Relaxed structures: P6/mmm YSi2(10-11) on P41212 MgAs4(100)

8 cells of YSi2(10-11) on 2 of MgAs4(100), with [10-1-2] along [010]; the film is strained by +1.7% and −2.6% in the plane and +1.2% along its normal. The learned potential PET-MAD placed the film on the substrate, for up to three pairs of terminations. DFT then relaxed up to 6 Å on each side of the interface, with the rest of the substrate held and the rest of the film rigid, and the same atoms of each slab alone.

The interface (144 As, 36 Mg, 80 Si and 40 Y atoms), relaxed in r2SCAN+rVV10:
300
Lattice="10.801 0 0 0 15.8457 0 0 0 51.2" pbc="T T F"
As 3.163 13.802 6.666
As 8.564 13.802 6.666
Mg 1.707 11.593 6.87
Mg 7.108 11.593 6.87
As 2.862 9.39 7.386
As 8.262 9.39 7.386
As 0.354 0.22 7.909
As 5.755 0.22 7.909
As 4.816 12.487 7.869
As 10.216 12.487 7.869
As 2.418 14.98 8.672
As 7.819 14.98 8.672
Mg 1.173 8.073 8.93
Mg 6.573 8.073 8.93
As 5.264 2.165 9.037
As 10.665 2.165 9.037
As 3.48 10.894 9.211
As 8.881 10.894 9.211
As 4.889 5.956 9.351
As 10.289 5.956 9.351
As 0.485 13.808 9.651
As 5.886 13.808 9.651
As 1.848 3.292 9.893
As 7.248 3.292 9.893
As 0.074 10.016 10.288
As 5.475 10.016 10.288
Mg 4.325 0.043 10.642
Mg 9.725 0.043 10.642
As 3.167 7.163 10.559
As 8.568 7.163 10.559
As 0.377 4.742 11.254
As 5.778 4.742 11.254
Mg 1.678 11.896 11.278
Mg 7.079 11.896 11.278
As 2.805 1.98 11.695
As 8.206 1.98 11.695
As 4.465 8.673 12.004
As 9.866 8.673 12.004
As 3.265 13.885 12.148
As 8.665 13.885 12.148
As 2.162 5.942 12.391
As 7.563 5.942 12.391
As 0.946 0.746 12.628
As 6.346 0.746 12.628
As 2.577 9.904 12.806
As 7.977 9.904 12.806
As 5.04 12.63 13.214
As 10.44 12.63 13.214
Mg 3.766 3.961 13.334
Mg 9.167 3.961 13.334
Mg 1.066 7.923 13.902
Mg 6.467 7.923 13.902
As 2.34 15.1 14.022
As 7.74 15.1 14.022
As 5.277 1.98 14.43
As 10.677 1.98 14.43
As 3.646 11.138 14.607
As 9.047 11.138 14.607
As 4.862 5.942 14.844
As 10.263 5.942 14.844
As 0.538 13.865 15.092
As 5.939 13.865 15.092
As 1.754 3.215 15.329
As 7.155 3.215 15.329
As 0.124 9.903 15.506
As 5.524 9.903 15.506
As 3.061 7.177 15.914
As 8.461 7.177 15.914
Mg 4.334 0 16.034
Mg 9.735 0 16.034
Mg 1.634 11.884 16.602
Mg 7.035 11.884 16.602
As 0.361 4.708 16.722
As 5.761 4.708 16.722
As 2.824 1.981 17.13
As 8.224 1.981 17.13
As 4.455 8.669 17.308
As 9.855 8.669 17.308
As 3.238 13.865 17.545
As 8.639 13.865 17.545
As 2.162 5.942 17.792
As 7.563 5.942 17.792
As 0.946 0.746 18.029
As 6.346 0.746 18.029
As 2.577 9.904 18.207
As 7.977 9.904 18.207
As 5.04 12.63 18.614
As 10.44 12.63 18.614
Mg 3.766 3.961 18.735
Mg 9.167 3.961 18.735
Mg 1.066 7.923 19.302
Mg 6.467 7.923 19.302
As 2.34 15.1 19.423
As 7.74 15.1 19.423
As 5.277 1.98 19.83
As 10.677 1.98 19.83
As 3.646 11.138 20.008
As 9.047 11.138 20.008
As 4.862 5.942 20.245
As 10.263 5.942 20.245
As 0.538 13.865 20.492
As 5.939 13.865 20.492
As 1.754 3.215 20.729
As 7.155 3.215 20.729
As 0.124 9.903 20.907
As 5.524 9.903 20.907
As 3.061 7.177 21.314
As 8.461 7.177 21.314
Mg 4.334 0 21.435
Mg 9.735 0 21.435
Mg 1.634 11.884 22.003
Mg 7.035 11.884 22.003
As 0.361 4.708 22.123
As 5.761 4.708 22.123
As 2.824 1.981 22.531
As 8.224 1.981 22.531
As 4.455 8.669 22.708
As 9.855 8.669 22.708
As 3.238 13.865 22.945
As 8.639 13.865 22.945
As 2.162 5.942 23.192
As 7.563 5.942 23.192
As 0.946 0.746 23.429
As 6.346 0.746 23.429
As 2.577 9.904 23.607
As 7.977 9.904 23.607
As 5.04 12.63 24.015
As 10.44 12.63 24.015
Mg 3.766 3.961 24.135
Mg 9.167 3.961 24.135
Mg 1.066 7.923 24.703
Mg 6.467 7.923 24.703
As 2.34 15.1 24.823
As 7.74 15.1 24.823
As 5.277 1.98 25.231
As 10.677 1.98 25.231
As 3.646 11.138 25.409
As 9.047 11.138 25.409
As 4.781 6.028 25.677
As 10.216 5.942 25.771
As 0.57 13.801 25.896
As 5.959 13.862 25.884
As 7.129 3.333 25.975
As 1.746 3.232 26.126
As 0.059 9.839 26.38
As 5.454 9.877 26.384
Mg 9.744 15.768 26.602
Mg 4.316 15.842 26.76
As 2.979 7.217 26.861
As 8.427 7.185 26.894
Mg 7.087 11.81 27.321
As 5.786 4.769 27.476
Mg 1.667 11.678 27.454
As 8.333 2.039 27.636
As 0.429 4.718 27.606
As 2.755 1.906 27.896
As 3.312 13.64 28.09
As 8.602 13.938 28.208
As 4.429 8.646 28.265
As 9.842 8.67 28.285
As 0.91 0.466 28.389
As 6.369 1.161 28.699
As 2.088 6.034 28.794
As 7.424 6.015 28.787
As 7.81 9.806 29.023
Mg 9.104 3.994 29.241
As 5.219 12.72 29.248
Mg 3.8 4.013 29.253
As 2.639 9.903 29.412
As 10.201 12.669 29.547
As 2.251 14.917 29.814
As 7.648 15.349 29.929
Mg 9.981 0.586 30.295
As 5.777 2.769 30.527
Mg 4.112 0.757 30.602
As 8.295 11.489 30.641
As 4.323 11.036 30.767
As 5.645 14.42 30.872
As 0.309 14.197 31.284
As 10.438 2.837 31.378
Si 3.5 4.549 32.693
Si 9.11 10.519 32.723
Si 3.532 12.385 32.679
Si 9.015 6.541 32.777
Si 3.523 8.488 32.758
Si 8.813 2.586 33.029
Si 8.922 14.38 32.992
Si 3.425 0.566 33.136
Y 5.738 2.526 33.463
Y 5.735 6.553 33.501
Y 0.403 8.5 33.548
Si 8.05 8.535 33.522
Y 5.761 10.476 33.471
Y 0.375 0.608 33.561
Y 0.374 4.565 33.558
Y 0.418 12.471 33.621
Si 7.955 0.524 33.709
Si 7.985 4.65 33.718
Si 2.657 6.523 33.7
Si 2.675 10.446 33.745
Y 5.717 14.353 33.659
Si 2.689 2.656 33.867
Si 8.07 12.399 33.862
Si 2.688 14.335 33.898
Si 6.682 8.504 35.521
Si 6.601 4.571 35.616
Si 1.244 6.562 35.627
Si 1.26 10.473 35.638
Si 6.615 0.598 35.66
Si 1.199 2.6 35.669
Si 6.587 12.421 35.695
Si 1.179 14.457 35.699
Y 8.858 2.596 36.137
Y 3.469 4.56 36.122
Y 8.862 6.562 36.082
Y 3.487 8.494 36.1
Y 8.852 14.431 36.149
Y 3.457 0.604 36.177
Y 8.87 10.463 36.163
Y 3.47 12.47 36.176
Si 0.324 0.618 36.522
Si 5.753 2.593 36.526
Si 0.351 4.591 36.522
Si 5.766 6.565 36.495
Si 0.37 8.513 36.526
Si 5.763 10.417 36.524
Si 0.376 12.446 36.554
Si 5.788 14.449 36.585
Si 9.596 0.589 38.3
Si 4.196 2.569 38.3
Si 9.596 4.55 38.3
Si 4.196 6.531 38.3
Si 9.596 8.512 38.3
Si 4.196 10.492 38.3
Si 9.596 12.473 38.3
Si 4.196 14.454 38.3
Y 6.49 0.589 38.758
Y 1.09 2.57 38.758
Y 6.49 4.55 38.758
Y 1.09 6.531 38.758
Y 6.49 8.512 38.758
Y 1.09 10.492 38.758
Y 6.49 12.473 38.758
Y 1.09 14.454 38.758
Si 3.385 0.589 39.217
Si 8.786 2.57 39.217
Si 3.385 4.551 39.217
Si 8.786 6.531 39.217
Si 3.385 8.512 39.217
Si 8.786 10.493 39.217
Si 3.385 12.473 39.217
Si 8.786 14.454 39.217
Si 1.762 0.592 40.94
Si 7.162 2.573 40.94
Si 1.762 4.554 40.94
Si 7.162 6.535 40.94
Si 1.762 8.515 40.94
Si 7.162 10.496 40.94
Si 1.762 12.477 40.94
Si 7.162 14.457 40.94
Y 9.444 0.593 41.41
Y 4.043 2.574 41.41
Y 9.444 4.555 41.41
Y 4.043 6.535 41.41
Y 9.444 8.516 41.41
Y 4.043 10.497 41.41
Y 9.444 12.478 41.41
Y 4.043 14.458 41.41
Si 6.263 0.591 41.811
Si 0.862 2.572 41.811
Si 6.263 4.553 41.811
Si 0.862 6.533 41.811
Si 6.263 8.514 41.811
Si 0.862 10.495 41.811
Si 6.263 12.476 41.811
Si 0.862 14.456 41.811
Si 4.969 0.594 43.825
Si 10.37 2.575 43.825
Si 4.969 4.556 43.825
Si 10.37 6.536 43.825
Si 4.969 8.517 43.825
Si 10.37 10.498 43.825
Si 4.969 12.478 43.825
Si 10.37 14.459 43.825
Y 1.836 0.595 43.86
Y 7.237 2.576 43.86
Y 1.836 4.557 43.86
Y 7.237 6.538 43.86
Y 1.836 8.518 43.86
Y 7.237 10.499 43.86
Y 1.836 12.48 43.86
Y 7.237 14.46 43.86
Si 9.343 0.596 44.594
Si 3.943 2.576 44.594
Si 9.343 4.557 44.594
Si 3.943 6.538 44.594
Si 9.343 8.518 44.594
Si 3.943 10.499 44.594
Si 9.343 12.48 44.594
Si 3.943 14.46 44.594

The strained slab of P6/mmm YSi2(10-11) alone (80 Si and 40 Y atoms), relaxed in r2SCAN+rVV10:
120
Lattice="10.801 0 0 0 15.8457 0 0 0 25.6" pbc="T T F"
Si 3.539 0.609 6.962
Si 8.939 2.59 6.962
Si 3.538 4.57 6.962
Si 8.939 6.551 6.962
Si 3.539 8.531 6.962
Si 8.939 10.512 6.962
Si 3.539 12.493 6.962
Si 8.939 14.474 6.962
Y 0.268 0.609 7.668
Si 7.9 0.609 7.678
Si 2.5 2.59 7.678
Y 5.668 2.59 7.668
Y 0.267 4.571 7.668
Si 7.9 4.57 7.678
Si 2.5 6.551 7.678
Y 5.668 6.551 7.668
Y 0.267 8.532 7.668
Si 7.9 8.532 7.678
Si 2.499 10.513 7.678
Y 5.668 10.512 7.668
Y 0.267 12.493 7.668
Si 7.9 12.493 7.678
Si 2.5 14.473 7.678
Y 5.668 14.474 7.668
Si 6.625 0.61 9.723
Si 1.225 2.59 9.723
Si 6.625 4.571 9.723
Si 1.225 6.552 9.723
Si 6.625 8.532 9.723
Si 1.225 10.513 9.723
Si 6.625 12.494 9.723
Si 1.225 14.474 9.723
Y 3.429 0.61 10.161
Y 8.83 2.591 10.161
Y 3.429 4.571 10.161
Y 8.83 6.552 10.161
Y 3.429 8.533 10.161
Y 8.83 10.513 10.161
Y 3.429 12.494 10.161
Y 8.83 14.475 10.161
Si 0.298 0.61 10.562
Si 5.699 2.591 10.562
Si 0.298 4.571 10.562
Si 5.699 6.552 10.562
Si 0.298 8.533 10.562
Si 5.698 10.513 10.562
Si 0.298 12.494 10.562
Si 5.699 14.475 10.562
Si 9.555 0.611 12.336
Si 4.154 2.592 12.336
Si 9.555 4.573 12.336
Si 4.154 6.553 12.336
Si 9.555 8.534 12.336
Si 4.154 10.515 12.336
Si 9.555 12.496 12.336
Si 4.154 14.476 12.336
Y 6.449 0.611 12.794
Y 1.048 2.592 12.794
Y 6.449 4.573 12.794
Y 1.048 6.553 12.794
Y 6.449 8.534 12.794
Y 1.048 10.515 12.794
Y 6.449 12.496 12.794
Y 1.048 14.476 12.794
Si 3.344 0.612 13.253
Si 8.744 2.592 13.253
Si 3.344 4.573 13.253
Si 8.744 6.554 13.253
Si 3.344 8.535 13.253
Si 8.744 10.515 13.253
Si 3.344 12.496 13.253
Si 8.744 14.477 13.253
Si 1.721 0.615 14.976
Si 7.121 2.596 14.976
Si 1.721 4.576 14.976
Si 7.121 6.557 14.976
Si 1.721 8.538 14.976
Si 7.121 10.519 14.976
Si 1.721 12.499 14.976
Si 7.121 14.48 14.976
Y 9.403 0.616 15.446
Y 4.002 2.596 15.446
Y 9.403 4.577 15.446
Y 4.002 6.558 15.446
Y 9.403 8.539 15.446
Y 4.002 10.519 15.446
Y 9.403 12.5 15.446
Y 4.002 14.481 15.446
Si 6.221 0.614 15.848
Si 0.821 2.595 15.848
Si 6.221 4.575 15.848
Si 0.821 6.556 15.848
Si 6.221 8.537 15.848
Si 0.821 10.517 15.848
Si 6.221 12.498 15.848
Si 0.821 14.479 15.848
Y 1.795 0.618 17.897
Si 4.928 0.617 17.862
Y 7.195 2.599 17.897
Si 10.328 2.597 17.862
Y 1.795 4.579 17.897
Si 4.928 4.578 17.862
Y 7.195 6.56 17.897
Si 10.328 6.559 17.862
Y 1.795 8.541 17.897
Si 4.928 8.54 17.862
Y 7.195 10.521 17.897
Si 10.328 10.52 17.862
Y 1.795 12.502 17.897
Si 4.928 12.501 17.862
Y 7.195 14.483 17.897
Si 10.328 14.482 17.862
Si 9.302 0.618 18.63
Si 3.901 2.599 18.63
Si 9.302 4.579 18.63
Si 3.901 6.56 18.63
Si 9.302 8.541 18.63
Si 3.901 10.522 18.63
Si 9.302 12.502 18.63
Si 3.901 14.483 18.63

The interface (144 As, 36 Mg, 80 Si and 40 Y atoms), relaxed in r2SCAN+rVV10:
300
Lattice="10.801 0 0 0 15.8457 0 0 0 53.76" pbc="T T F"
As 2.732 2.511 7.395
As 8.133 2.511 7.395
Mg 4.222 0.405 7.474
Mg 9.622 0.405 7.474
As 3.221 13.855 7.883
As 8.621 13.855 7.883
As 1.204 1.001 8.433
As 6.605 1.001 8.433
As 4.999 12.583 8.963
As 10.4 12.583 8.963
Mg 3.665 3.809 9.498
Mg 9.066 3.809 9.498
As 2.402 15.122 9.787
As 7.803 15.122 9.787
As 5.34 1.953 10.273
As 10.741 1.953 10.273
As 3.64 11.221 10.449
As 9.041 11.221 10.449
As 4.871 5.984 10.564
As 10.271 5.984 10.564
As 0.599 13.863 10.787
As 5.999 13.863 10.787
As 1.708 3.222 11.233
As 7.108 3.222 11.233
As 0.035 9.971 11.23
As 5.436 9.971 11.23
As 3.026 7.196 11.61
As 8.427 7.196 11.61
Mg 4.367 15.784 11.761
Mg 9.768 15.784 11.761
Mg 1.687 11.908 12.31
Mg 7.087 11.908 12.31
As 0.295 4.761 12.49
As 5.695 4.761 12.49
As 2.847 1.95 12.93
As 8.248 1.95 12.93
As 4.453 8.678 13.017
As 9.853 8.678 13.017
As 3.256 13.863 13.292
As 8.657 13.863 13.292
As 2.162 5.942 13.524
As 7.563 5.942 13.524
As 0.946 0.746 13.761
As 6.346 0.746 13.761
As 2.577 9.904 13.938
As 7.977 9.904 13.938
As 5.04 12.63 14.346
As 10.44 12.63 14.346
Mg 3.766 3.961 14.466
Mg 9.167 3.961 14.466
Mg 1.066 7.923 15.034
Mg 6.467 7.923 15.034
As 2.34 15.1 15.154
As 7.74 15.1 15.154
As 5.277 1.98 15.562
As 10.677 1.98 15.562
As 3.646 11.138 15.74
As 9.047 11.138 15.74
As 4.862 5.942 15.977
As 10.263 5.942 15.977
As 0.538 13.865 16.224
As 5.939 13.865 16.224
As 1.754 3.215 16.461
As 7.155 3.215 16.461
As 0.124 9.903 16.639
As 5.524 9.903 16.639
As 3.061 7.177 17.046
As 8.461 7.177 17.046
Mg 4.334 0 17.166
Mg 9.735 0 17.166
Mg 1.634 11.884 17.734
Mg 7.035 11.884 17.734
As 0.361 4.708 17.855
As 5.761 4.708 17.855
As 2.824 1.981 18.262
As 8.224 1.981 18.262
As 4.455 8.669 18.44
As 9.855 8.669 18.44
As 3.238 13.865 18.677
As 8.639 13.865 18.677
As 2.162 5.942 18.924
As 7.563 5.942 18.924
As 0.946 0.746 19.161
As 6.346 0.746 19.161
As 2.577 9.904 19.339
As 7.977 9.904 19.339
As 5.04 12.63 19.746
As 10.44 12.63 19.746
Mg 3.766 3.961 19.867
Mg 9.167 3.961 19.867
Mg 1.066 7.923 20.435
Mg 6.467 7.923 20.435
As 2.34 15.1 20.555
As 7.74 15.1 20.555
As 5.277 1.98 20.963
As 10.677 1.98 20.963
As 3.646 11.138 21.14
As 9.047 11.138 21.14
As 4.862 5.942 21.377
As 10.263 5.942 21.377
As 0.538 13.865 21.624
As 5.939 13.865 21.624
As 1.754 3.215 21.861
As 7.155 3.215 21.861
As 0.124 9.903 22.039
As 5.524 9.903 22.039
As 3.061 7.177 22.447
As 8.461 7.177 22.447
Mg 4.334 0 22.567
Mg 9.735 0 22.567
Mg 1.634 11.884 23.135
Mg 7.035 11.884 23.135
As 0.361 4.708 23.255
As 5.761 4.708 23.255
As 2.824 1.981 23.663
As 8.224 1.981 23.663
As 4.455 8.669 23.84
As 9.855 8.669 23.84
As 3.238 13.865 24.077
As 8.639 13.865 24.077
As 2.162 5.942 24.325
As 7.563 5.942 24.325
As 0.946 0.746 24.562
As 6.346 0.746 24.562
As 2.577 9.904 24.739
As 7.977 9.904 24.739
As 5.04 12.63 25.147
As 10.44 12.63 25.147
Mg 3.766 3.961 25.267
Mg 9.167 3.961 25.267
Mg 1.066 7.923 25.835
Mg 6.467 7.923 25.835
As 2.34 15.1 25.955
As 7.74 15.1 25.955
As 5.277 1.98 26.363
As 10.677 1.98 26.363
As 3.646 11.138 26.541
As 9.047 11.138 26.541
As 4.891 5.898 26.828
As 10.319 5.863 26.816
As 0.553 13.862 27.02
As 5.922 13.887 27.02
As 1.756 3.166 27.337
As 7.147 3.224 27.289
As 0.153 9.923 27.361
As 5.545 9.925 27.386
As 8.41 7.013 27.798
As 3.03 7.076 27.864
Mg 4.351 0.007 27.991
Mg 9.778 15.833 27.971
Mg 1.707 11.932 28.487
Mg 7.04 11.951 28.467
As 5.751 4.651 28.748
As 0.369 4.639 28.757
As 9.825 8.58 28.999
As 8.193 2.009 29.144
As 4.461 8.635 29.11
As 2.715 1.893 29.2
As 8.617 13.904 29.505
As 3.211 13.939 29.595
As 2.279 5.793 29.801
As 7.66 5.808 29.793
As 6.413 0.727 29.892
As 8.033 9.889 29.855
As 2.678 9.926 30.021
As 0.887 0.729 30.06
As 10.509 12.648 30.374
As 5.058 12.727 30.587
Mg 1.04 7.953 30.692
Mg 6.495 7.995 30.828
As 7.784 15.208 31.406
As 2.277 15.148 31.504
As 9.299 10.913 31.594
As 3.87 10.934 31.864
As 0.464 13.736 32.391
As 5.915 13.996 32.507
As 0.008 9.385 32.62
Mg 7.165 11.728 32.693
As 5.634 9.565 32.893
Mg 1.611 11.438 33.082
Si 3.056 1.572 34.618
Si 8.399 7.492 34.609
Si 8.445 3.555 34.702
Si 3.039 5.537 34.668
Si 8.434 15.435 34.679
Si 2.957 9.499 34.845
Si 3.075 13.411 34.835
Si 8.476 11.482 34.973
Y 5.223 7.599 35.307
Y 5.256 15.377 35.298
Y 10.613 1.568 35.396
Si 2.064 3.542 35.438
Y 5.204 3.548 35.399
Y 10.595 5.517 35.425
Y 5.286 11.409 35.396
Y 10.662 13.479 35.374
Si 7.461 1.575 35.472
Si 7.44 5.521 35.498
Y 10.644 9.493 35.459
Si 2.107 15.452 35.483
Si 2.055 7.473 35.565
Si 7.613 9.421 35.725
Si 7.564 13.507 35.706
Si 2.117 11.477 35.803
Si 6.098 1.567 37.437
Si 0.725 3.533 37.447
Si 6.091 5.506 37.466
Si 0.68 7.468 37.517
Si 6.078 9.465 37.493
Si 6.064 13.461 37.511
Si 0.734 15.452 37.45
Si 0.615 11.494 37.601
Y 2.944 1.569 37.925
Y 8.32 3.535 37.939
Y 2.932 5.511 37.935
Y 8.329 7.474 37.962
Y 2.906 9.475 37.998
Y 8.33 11.47 38.02
Y 2.931 13.46 37.99
Y 8.326 15.455 37.969
Si 10.62 1.568 38.344
Si 5.213 3.529 38.348
Si 5.202 7.485 38.324
Si 5.213 15.456 38.335
Si 10.61 5.479 38.357
Si 10.627 9.453 38.405
Si 5.229 11.454 38.363
Si 10.614 13.522 38.375
Si 9.065 1.562 40.135
Si 3.665 3.543 40.135
Si 9.065 5.524 40.135
Si 3.665 7.504 40.135
Si 9.065 9.485 40.135
Si 3.665 11.466 40.135
Si 9.065 13.447 40.135
Si 3.665 15.427 40.135
Y 5.96 1.562 40.592
Y 0.559 3.543 40.592
Y 5.96 5.524 40.592
Y 0.559 7.504 40.592
Y 5.96 9.485 40.592
Y 0.559 11.466 40.592
Y 5.96 13.447 40.592
Y 0.559 15.427 40.592
Si 2.854 1.563 41.051
Si 8.255 3.543 41.051
Si 2.854 5.524 41.051
Si 8.255 7.505 41.051
Si 2.854 9.486 41.051
Si 8.255 11.466 41.051
Si 2.854 13.447 41.051
Si 8.255 15.428 41.051
Si 1.231 1.566 42.775
Si 6.632 3.547 42.775
Si 1.231 5.527 42.775
Si 6.632 7.508 42.775
Si 1.231 9.489 42.775
Si 6.632 11.47 42.775
Si 1.231 13.45 42.775
Si 6.632 15.431 42.775
Y 8.913 1.567 43.244
Y 3.513 3.547 43.244
Y 8.913 5.528 43.244
Y 3.513 7.509 43.244
Y 8.913 9.49 43.244
Y 3.513 11.47 43.244
Y 8.913 13.451 43.244
Y 3.513 15.432 43.244
Si 5.732 1.565 43.646
Si 0.331 3.546 43.646
Si 5.732 5.526 43.646
Si 0.331 7.507 43.646
Si 5.732 9.488 43.646
Si 0.331 11.468 43.646
Si 5.732 13.449 43.646
Si 0.331 15.43 43.646
Y 1.305 1.569 45.695
Si 4.438 1.568 45.66
Y 6.706 3.55 45.695
Si 9.839 3.548 45.66
Y 1.305 5.53 45.695
Si 4.438 5.529 45.66
Y 6.706 7.511 45.695
Si 9.839 7.51 45.66
Y 1.305 9.492 45.695
Si 4.438 9.491 45.66
Y 6.706 11.472 45.695
Si 9.839 11.471 45.66
Y 1.305 13.453 45.695
Si 4.438 13.452 45.66
Y 6.706 15.434 45.695
Si 9.839 15.433 45.66
Si 8.812 1.569 46.428
Si 3.412 3.55 46.428
Si 8.812 5.53 46.428
Si 3.412 7.511 46.428
Si 8.812 9.492 46.428
Si 3.412 11.473 46.428
Si 8.812 13.453 46.428
Si 3.412 15.434 46.428
